Relaxed structures from a DFT study of the hcp Ti(0001) / bcc Mo(110) junction

They can include metastable forms and reference structures, such as a clean host or a free molecule. Learned potentials proposed many of the starting structures, and made any amorphous part.

One of the parted halves (Mo75), relaxed in r2SCAN with the first 30 atoms held:
75
Lattice="7.7425 0 0 0 13.5482 0 0 0 34" pbc="T T F"
Mo 4.372 0.117 24.828
Mo 6.953 1.02 24.828
Mo 1.791 1.923 24.828
Mo 4.372 2.826 24.828
Mo 6.953 3.729 24.828
Mo 1.791 4.633 24.828
Mo 4.372 5.536 24.828
Mo 6.953 6.439 24.828
Mo 1.791 7.342 24.828
Mo 4.372 8.245 24.828
Mo 6.953 9.149 24.828
Mo 1.791 10.052 24.828
Mo 4.372 10.955 24.828
Mo 6.953 11.858 24.828
Mo 1.791 12.762 24.828
Mo 0.501 0.117 27.06
Mo 3.081 1.02 27.06
Mo 5.662 1.923 27.06
Mo 0.501 2.826 27.06
Mo 3.081 3.729 27.06
Mo 5.662 4.633 27.06
Mo 0.501 5.536 27.06
Mo 3.081 6.439 27.06
Mo 5.662 7.342 27.06
Mo 0.501 8.245 27.06
Mo 3.081 9.149 27.06
Mo 5.662 10.052 27.06
Mo 0.501 10.955 27.06
Mo 3.081 11.858 27.06
Mo 5.662 12.762 27.06
Mo 0.501 0.117 18.224
Mo 3.081 1.02 18.224
Mo 5.662 1.923 18.224
Mo 0.499 2.827 18.225
Mo 3.081 3.73 18.224
Mo 5.662 4.633 18.225
Mo 0.501 5.536 18.224
Mo 3.081 6.439 18.225
Mo 5.662 7.343 18.224
Mo 0.5 8.245 18.224
Mo 3.081 9.149 18.224
Mo 5.663 10.052 18.224
Mo 0.501 10.955 18.225
Mo 3.081 11.859 18.225
Mo 5.662 12.763 18.225
Mo 4.372 0.117 20.351
Mo 6.953 1.02 20.351
Mo 1.791 1.923 20.351
Mo 4.372 2.826 20.351
Mo 6.952 3.729 20.351
Mo 1.791 4.633 20.351
Mo 4.372 5.536 20.351
Mo 6.953 6.439 20.351
Mo 1.791 7.343 20.351
Mo 4.372 8.246 20.351
Mo 6.952 9.149 20.351
Mo 1.791 10.052 20.351
Mo 4.372 10.955 20.351
Mo 6.953 11.859 20.351
Mo 1.791 12.762 20.351
Mo 0.5 0.117 22.595
Mo 3.081 1.02 22.595
Mo 5.662 1.923 22.595
Mo 0.5 2.826 22.595
Mo 3.081 3.73 22.595
Mo 5.662 4.633 22.595
Mo 0.5 5.536 22.595
Mo 3.081 6.439 22.595
Mo 5.662 7.342 22.595
Mo 0.5 8.246 22.595
Mo 3.081 9.149 22.595
Mo 5.662 10.052 22.595
Mo 0.5 10.955 22.595
Mo 3.081 11.858 22.595
Mo 5.662 12.762 22.595
